Relaxed structures from a DFT study of B on C's site at the 30° Shockley partial in C (Fd-3m)

They can include metastable forms and reference structures, such as a clean host or a free molecule. Learned potentials proposed many of the starting structures, and made any amorphous part.

The defect in the dipole's cell (BC575, net moment 1 μB), relaxed in r2SCAN:
576
Lattice="13.4648 -12.3769 0.6472 12.7765 12.3769 -0.4994 0 0 10.0687" pbc="T T T"
C 7.856 5.917 -0.176
C 10.813 3.851 -0.056
C 16.622 4.382 -0.073
C 12.256 5.908 -0.054
C 16.611 5.913 -0.085
C 9.327 6.429 -0.111
C 18.055 6.432 -0.128
C 9.339 7.981 -0.095
C 9.403 1.782 -0.023
C 13.779 1.799 0.015
C 10.849 2.309 -0.016
C 15.215 2.319 -0.007
C 15.183 3.859 -0.041
C 12.267 4.367 -0.044
C 13.71 6.421 -0.049
C 13.717 7.961 -0.036
C 10.814 8.487 -0.045
C 15.168 8.47 -0.044
C 10.852 10.031 0.003
C 15.191 10.01 -0.009
C 12.325 10.545 0.03
C 8.116 -0.292 0.134
C 12.402 -0.262 0.088
C 9.509 0.237 0.077
C 13.836 0.256 0.071
C 8.142 -1.853 0.206
C 16.85 -1.79 0.177
C 18.38 -4.365 0.31
C 6.736 -3.941 0.311
C 6.734 -2.454 0.303
C 5.279 -4.428 0.374
C 19.854 -3.835 0.378
C 19.857 -2.263 0.363
C 3.849 -1.86 0.467
C 21.39 -1.791 0.573
C 3.882 -0.282 0.559
C 2.501 0.25 0.622
C 21.546 -0.254 0.741
C 2.626 1.814 0.741
C 25.871 -0.264 0.762
C 24.449 0.266 0.792
C 4.128 2.316 0.804
C 4.16 3.862 0.864
C 21.675 2.41 0.976
C 21.691 3.923 1
C 5.643 4.357 0.978
C 7.12 6.444 1.046
B 20.245 0.428 1.114
C 20.252 1.941 1.078
C 8.607 3.842 1.139
C 18.791 4.409 1.113
C 18.784 5.93 1.109
C 6.024 -0.436 1.201
C 7.182 1.744 1.155
C 8.639 2.294 1.188
C 17.384 2.337 1.208
C 13.004 3.853 1.226
C 17.355 3.875 1.174
C 10.07 4.364 1.179
C 14.451 4.369 1.216
C 10.061 5.912 1.167
C 14.438 5.907 1.205
C 11.525 6.424 1.198
C 15.885 6.421 1.186
C 11.536 7.969 1.215
C 15.888 7.954 1.194
C 12.999 8.479 1.233
C 14.586 -0.258 1.34
C 11.66 0.251 1.336
C 16.021 0.265 1.317
C 11.595 1.794 1.268
C 15.956 1.808 1.254
C 13.039 2.312 1.261
C 13.031 10.022 1.274
C 14.489 10.537 1.277
C 11.745 -10.542 1.38
C 13.203 -10.029 1.384
C 13.238 -8.485 1.428
C 14.701 -7.976 1.446
C 13.236 -3.858 1.443
C 13.204 -2.318 1.41
C 10.289 -1.815 1.419
C 14.648 -1.801 1.404
C 10.229 -0.272 1.362
C 18.914 -0.243 1.366
C 7.346 0.202 1.352
C 10.354 -7.951 1.466
C 10.357 -6.422 1.478
C 14.712 -6.431 1.465
C 11.803 -5.91 1.46
C 16.176 -5.922 1.498
C 11.79 -4.373 1.452
C 16.168 -4.375 1.489
C 8.887 -3.881 1.496
C 17.63 -3.856 1.53
C 8.861 -2.344 1.464
C 17.603 -2.312 1.486
C 6.008 -1.909 1.55
C 19.059 -1.768 1.525
C 19.117 -6.454 1.621
C 7.457 -5.935 1.559
C 7.451 -4.416 1.556
C 20.593 -4.367 1.688
C 4.556 -3.916 1.657
C 4.571 -2.393 1.671
C 22.075 -3.87 1.797
C 22.105 -2.322 1.848
C 4.735 0.213 1.793
C 23.6 -1.818 1.915
C 1.779 -0.272 1.861
C 0.359 0.258 1.896
C 23.701 -0.253 2.03
C 22.291 0.294 2.075
C 4.863 1.764 2.058
C 22.37 1.859 2.186
C 6.385 2.246 2.304
C 6.384 3.822 2.287
C 20.961 4.422 2.289
C 7.855 5.918 2.341
C 19.515 2.418 2.362
C 19.51 3.922 2.357
C 7.858 4.354 2.357
C 16.625 4.38 2.443
C 16.612 5.913 2.431
C 9.326 6.431 2.407
C 18.057 6.432 2.389
C 9.337 7.984 2.424
C 9.394 1.781 2.497
C 13.782 1.799 2.531
C 18.109 1.838 2.467
C 10.846 2.307 2.502
C 15.218 2.318 2.509
C 10.812 3.85 2.461
C 15.185 3.858 2.475
C 12.267 4.366 2.473
C 12.256 5.909 2.463
C 13.711 6.421 2.467
C 13.719 7.962 2.48
C 10.811 8.488 2.473
C 15.173 8.473 2.471
C 10.846 10.033 2.521
C 15.203 10.014 2.505
C 12.319 10.546 2.548
C 13.909 -10.551 2.628
C 12.408 -0.262 2.603
C 16.746 -0.246 2.604
C 9.469 0.239 2.608
C 13.842 0.256 2.585
C 18.152 0.286 2.558
C 11.039 -10.016 2.667
C 15.383 -10.037 2.653
C 11.067 -8.475 2.705
C 15.422 -8.494 2.705
C 12.519 -7.967 2.697
C 12.527 -6.426 2.714
C 13.982 -5.915 2.719
C 9.618 -4.386 2.742
C 13.972 -4.373 2.711
C 11.058 -3.864 2.71
C 15.426 -3.859 2.725
C 11.027 -2.325 2.679
C 15.392 -2.316 2.688
C 8.119 -1.835 2.728
C 12.463 -1.805 2.657
C 16.841 -1.793 2.697
C 8.025 -0.301 2.662
C 16.898 -7.99 2.755
C 8.184 -6.437 2.794
C 16.91 -6.439 2.775
C 9.629 -5.917 2.751
C 18.381 -5.928 2.843
C 18.379 -4.366 2.829
C 6.716 -3.898 2.832
C 6.701 -2.353 2.823
C 5.277 -4.42 2.891
C 19.854 -3.837 2.899
C 19.851 -2.269 2.881
C 3.884 -1.859 2.981
C 21.376 -1.78 3.098
C 3.987 -0.302 3.063
C 2.548 0.245 3.121
C 25.857 -0.263 3.282
C 21.52 -0.226 3.303
C 24.431 0.269 3.316
C 2.638 1.809 3.252
C 4.133 2.308 3.316
C 4.163 3.859 3.378
C 20.231 0.431 3.53
C 21.669 2.393 3.496
C 21.682 3.914 3.52
C 5.644 4.355 3.494
C 20.243 1.899 3.589
C 18.788 4.41 3.638
C 18.783 5.931 3.629
C 7.12 6.444 3.564
C 7.161 1.737 3.682
C 8.632 2.288 3.707
C 17.378 2.338 3.73
C 8.603 3.839 3.657
C 13.004 3.853 3.742
C 17.353 3.876 3.695
C 10.069 4.362 3.696
C 14.45 4.369 3.732
C 10.061 5.911 3.684
C 14.437 5.907 3.721
C 11.525 6.423 3.714
C 15.884 6.421 3.702
C 11.536 7.968 3.731
C 15.886 7.952 3.712
C 13 8.479 3.748
C 11.664 0.251 3.844
C 16.006 0.263 3.841
C 11.597 1.794 3.783
C 15.951 1.809 3.775
C 13.039 2.312 3.776
C 13.033 10.022 3.787
C 14.493 10.537 3.789
C 11.739 -10.542 3.9
C 13.2 -10.028 3.902
C 13.236 -8.485 3.945
C 13.201 -2.319 3.928
C 10.29 -1.815 3.93
C 14.643 -1.802 3.923
C 10.236 -0.271 3.869
C 14.577 -0.258 3.862
C 18.946 -0.217 3.852
C 7.27 0.201 3.936
C 10.35 -7.958 3.985
C 14.7 -7.975 3.963
C 10.354 -6.426 3.996
C 14.712 -6.431 3.983
C 11.801 -5.913 3.977
C 16.176 -5.92 4.015
C 11.789 -4.375 3.969
C 16.168 -4.372 4.006
C 8.887 -3.882 4.007
C 13.235 -3.86 3.96
C 17.633 -3.85 4.047
C 8.863 -2.345 3.976
C 17.604 -2.301 4.004
C 19.072 -1.755 4.041
C 19.117 -6.454 4.137
C 7.456 -5.936 4.068
C 7.451 -4.416 4.062
C 20.592 -4.366 4.207
C 4.552 -3.92 4.178
C 4.561 -2.4 4.207
C 5.982 -1.906 4.16
C 22.072 -3.865 4.316
C 22.099 -2.312 4.373
C 23.596 -1.815 4.436
C 1.79 -0.273 4.365
C 4.657 0.219 4.376
C 0.369 0.258 4.399
C 5.969 -0.433 4.523
C 23.688 -0.251 4.563
C 22.258 0.301 4.63
C 4.842 1.774 4.587
C 22.357 1.856 4.715
C 6.378 2.258 4.824
C 6.381 3.825 4.805
C 20.959 4.419 4.809
C 19.523 2.375 4.898
C 19.515 3.906 4.876
C 7.857 4.354 4.875
C 7.856 5.917 4.858
C 16.61 5.913 4.948
C 9.327 6.43 4.922
C 18.054 6.433 4.905
C 9.339 7.983 4.939
C 9.403 1.782 5.011
C 13.777 1.799 5.049
C 18.11 1.834 4.988
C 10.849 2.309 5.018
C 15.213 2.32 5.027
C 10.814 3.851 4.978
C 15.181 3.859 4.992
C 12.267 4.367 4.99
C 16.621 4.382 4.96
C 12.256 5.908 4.979
C 13.71 6.421 4.984
C 13.718 7.961 4.997
C 10.815 8.487 4.988
C 15.168 8.47 4.989
C 10.853 10.03 5.036
C 15.191 10.01 5.024
C 13.913 -10.551 5.14
C 12.4 -0.262 5.122
C 16.755 -0.246 5.114
C 9.509 0.237 5.111
C 13.833 0.255 5.104
C 18.182 0.291 5.078
C 12.327 10.545 5.061
C 11.034 -10.018 5.187
C 15.387 -10.038 5.167
C 11.064 -8.477 5.224
C 15.423 -8.494 5.22
C 12.518 -7.968 5.215
C 12.527 -6.427 5.231
C 13.982 -5.915 5.236
C 13.971 -4.373 5.229
C 11.056 -3.864 5.228
C 15.426 -3.859 5.242
C 11.024 -2.324 5.196
C 15.391 -2.315 5.204
C 8.142 -1.853 5.24
C 12.459 -1.805 5.174
C 16.84 -1.791 5.214
C 8.116 -0.292 5.168
C 16.899 -7.992 5.271
C 8.181 -6.434 5.311
C 16.91 -6.439 5.292
C 9.626 -5.917 5.268
C 9.615 -4.385 5.259
C 18.379 -4.364 5.346
C 6.735 -3.941 5.345
C 6.734 -2.454 5.336
C 18.382 -5.928 5.36
C 5.279 -4.428 5.407
C 19.853 -3.834 5.417
C 19.85 -2.259 5.402
C 3.849 -1.86 5.5
C 21.373 -1.771 5.633
C 3.883 -0.282 5.591
C 2.502 0.25 5.654
C 25.877 -0.264 5.79
C 24.459 0.267 5.825
C 2.627 1.814 5.774
C 4.128 2.316 5.837
C 21.505 -0.216 5.897
C 4.16 3.862 5.898
C 21.667 2.391 6.026
C 21.682 3.915 6.041
C 5.643 4.357 6.012
C 18.784 4.42 6.149
C 18.78 5.937 6.143
C 7.121 6.443 6.08
C 6.025 -0.436 6.235
C 7.183 1.744 6.189
C 20.228 1.912 6.155
C 8.639 2.294 6.222
C 17.372 2.343 6.246
C 8.607 3.842 6.173
C 17.349 3.881 6.209
C 10.071 4.364 6.213
C 10.062 5.911 6.2
C 14.437 5.908 6.239
C 11.526 6.423 6.232
C 15.884 6.422 6.219
C 11.537 7.967 6.248
C 15.888 7.955 6.227
C 11.595 1.794 6.303
C 15.947 1.811 6.29
C 13.038 2.312 6.295
C 13.003 3.854 6.26
C 14.449 4.37 6.25
C 13 8.479 6.266
C 13.035 10.022 6.307
C 14.491 10.536 6.31
C 11.749 -10.542 6.414
C 13.206 -10.028 6.417
C 13.201 -2.318 6.445
C 14.643 -1.801 6.439
C 10.228 -0.272 6.396
C 14.576 -0.257 6.375
C 18.887 -0.209 6.368
C 7.346 0.203 6.386
C 11.66 0.251 6.37
C 16.003 0.266 6.353
C 13.239 -8.485 6.462
C 10.35 -7.957 6.503
C 14.702 -7.975 6.48
C 10.354 -6.425 6.513
C 14.712 -6.431 6.5
C 11.801 -5.912 6.494
C 16.177 -5.92 6.532
C 11.789 -4.375 6.486
C 16.168 -4.372 6.523
C 8.886 -3.881 6.53
C 13.235 -3.859 6.477
C 8.861 -2.344 6.499
C 17.599 -2.303 6.52
C 10.289 -1.815 6.453
C 20.212 0.435 6.496
C 7.455 -5.933 6.594
C 7.45 -4.414 6.59
C 17.631 -3.851 6.565
C 6.008 -1.908 6.583
C 19.056 -1.753 6.555
C 19.117 -6.454 6.655
C 20.595 -4.367 6.722
C 4.556 -3.915 6.69
C 4.571 -2.392 6.704
C 22.078 -3.871 6.83
C 4.735 0.213 6.827
C 22.111 -2.324 6.886
C 23.613 -1.822 6.948
C 1.784 -0.272 6.893
C 0.368 0.258 6.928
C 23.742 -0.256 7.063
C 22.36 0.276 7.122
C 4.863 1.764 7.093
C 22.391 1.857 7.224
C 6.385 2.246 7.338
C 6.384 3.822 7.321
C 20.96 4.428 7.324
C 19.506 2.455 7.4
C 19.502 3.943 7.389
C 7.858 4.353 7.391
C 7.856 5.916 7.375
C 9.328 6.428 7.44
C 18.055 6.437 7.423
C 9.394 1.781 7.532
C 18.097 1.851 7.502
C 10.846 2.307 7.537
C 15.214 2.32 7.545
C 10.812 3.85 7.495
C 15.182 3.86 7.51
C 12.267 4.366 7.508
C 16.621 4.384 7.478
C 12.256 5.909 7.497
C 16.61 5.916 7.466
C 13.711 6.422 7.502
C 9.341 7.979 7.456
C 13.72 7.962 7.515
C 10.816 8.485 7.506
C 15.173 8.473 7.506
C 15.204 10.015 7.54
C 12.406 -0.261 7.639
C 16.731 -0.243 7.635
C 9.469 0.24 7.642
C 13.838 0.256 7.621
C 18.125 0.288 7.582
C 13.779 1.8 7.566
C 10.855 10.028 7.554
C 12.327 10.544 7.581
C 13.914 -10.551 7.661
C 11.05 -10.014 7.7
C 15.385 -10.036 7.687
C 11.071 -8.474 7.739
C 15.423 -8.493 7.739
C 12.521 -7.965 7.731
C 12.529 -6.426 7.748
C 13.971 -4.373 7.746
C 11.058 -3.864 7.745
C 11.027 -2.325 7.713
C 15.39 -2.316 7.722
C 12.462 -1.805 7.692
C 16.837 -1.79 7.731
C 8.025 -0.301 7.696
C 16.898 -7.99 7.789
C 8.184 -6.433 7.828
C 16.911 -6.438 7.809
C 9.629 -5.916 7.785
C 13.983 -5.914 7.753
C 9.618 -4.385 7.776
C 15.425 -3.858 7.759
C 8.119 -1.834 7.762
C 18.382 -5.927 7.876
C 5.276 -4.417 7.926
C 18.381 -4.364 7.862
C 6.716 -3.897 7.867
C 19.858 -3.835 7.93
C 6.701 -2.352 7.858
C 19.862 -2.266 7.912
C 3.884 -1.859 8.015
C 21.401 -1.784 8.135
C 3.988 -0.302 8.098
C 2.549 0.245 8.155
C 20.279 0.432 8.216
C 25.875 -0.264 8.315
C 21.598 -0.224 8.335
C 24.463 0.266 8.347
C 2.638 1.81 8.286
C 4.133 2.308 8.35
C 4.163 3.859 8.412
C 21.683 2.399 8.52
C 5.644 4.355 8.528
C 20.26 1.91 8.572
C 21.689 3.919 8.551
C 7.121 6.443 8.597
C 7.16 1.737 8.717
C 8.632 2.288 8.742
C 8.603 3.839 8.692
C 17.351 3.881 8.73
C 10.069 4.362 8.731
C 18.786 4.424 8.669
C 10.061 5.911 8.718
C 18.781 5.938 8.663
C 11.526 6.423 8.75
C 15.883 6.421 8.738
C 15.886 7.953 8.747
C 18.975 -0.206 8.809
C 11.596 1.795 8.818
C 15.95 1.811 8.811
C 13.039 2.313 8.812
C 17.376 2.343 8.764
C 13.004 3.854 8.777
C 14.45 4.37 8.768
C 14.437 5.907 8.757
C 11.537 7.967 8.766
C 13.001 8.479 8.783
C 13.035 10.022 8.823
C 14.494 10.537 8.825
C 11.751 -10.541 8.932
C 13.206 -10.026 8.936
C 10.236 -0.27 8.904
C 14.578 -0.257 8.899
C 11.664 0.251 8.88
C 16.007 0.265 8.876
C 13.239 -8.483 8.979
C 10.354 -7.954 9.017
C 14.702 -7.974 8.997
C 10.356 -6.423 9.03
C 14.713 -6.429 9.017
C 11.802 -5.911 9.011
C 16.178 -5.919 9.049
C 11.79 -4.374 9.003
C 16.17 -4.37 9.04
C 8.888 -3.88 9.041
C 13.236 -3.859 8.995
C 8.863 -2.344 9.01
C 13.202 -2.318 8.963
C 17.61 -2.296 9.034
C 10.291 -1.815 8.965
C 14.645 -1.801 8.958
C 7.27 0.201 8.971
C 7.456 -5.932 9.102
C 7.451 -4.414 9.096
C 17.636 -3.848 9.08
C 19.082 -1.746 9.06
C 19.118 -6.455 9.171
C 20.595 -4.368 9.238
C 4.552 -3.919 9.214
C 4.561 -2.4 9.242
C 5.982 -1.905 9.194
C 22.079 -3.874 9.346
C 22.112 -2.331 9.399
C 1.792 -0.273 9.403
C 4.657 0.219 9.411
C 0.371 0.258 9.437
C 23.608 -1.821 9.466
C 5.969 -0.433 9.559
C 23.717 -0.252 9.58
C 22.305 0.286 9.621
C 4.842 1.774 9.622
C 22.369 1.856 9.737
C 6.381 3.826 9.839
C 20.964 4.424 9.837
C 6.377 2.258 9.858
C 19.536 2.385 9.898
C 19.52 3.912 9.893
C 7.857 4.354 9.909
C 18.125 1.837 10.013
C 16.777 -0.246 10.14
C 18.221 0.3 10.086
C 13.915 -10.551 10.176
C 11.04 -10.016 10.217
C 15.387 -10.038 10.203
C 12.52 -7.966 10.248
C 11.025 -2.324 10.231
C 15.396 -2.313 10.238
C 12.461 -1.805 10.209
C 11.069 -8.474 10.256
C 15.424 -8.494 10.254
C 16.899 -7.992 10.305
C 8.183 -6.431 10.343
C 12.529 -6.426 10.265
C 16.911 -6.439 10.326
C 9.628 -5.914 10.302
C 13.983 -5.914 10.27
C 9.616 -4.383 10.293
C 13.973 -4.372 10.263
C 11.056 -3.863 10.262
C 15.428 -3.857 10.276
C 18.382 -5.928 10.393
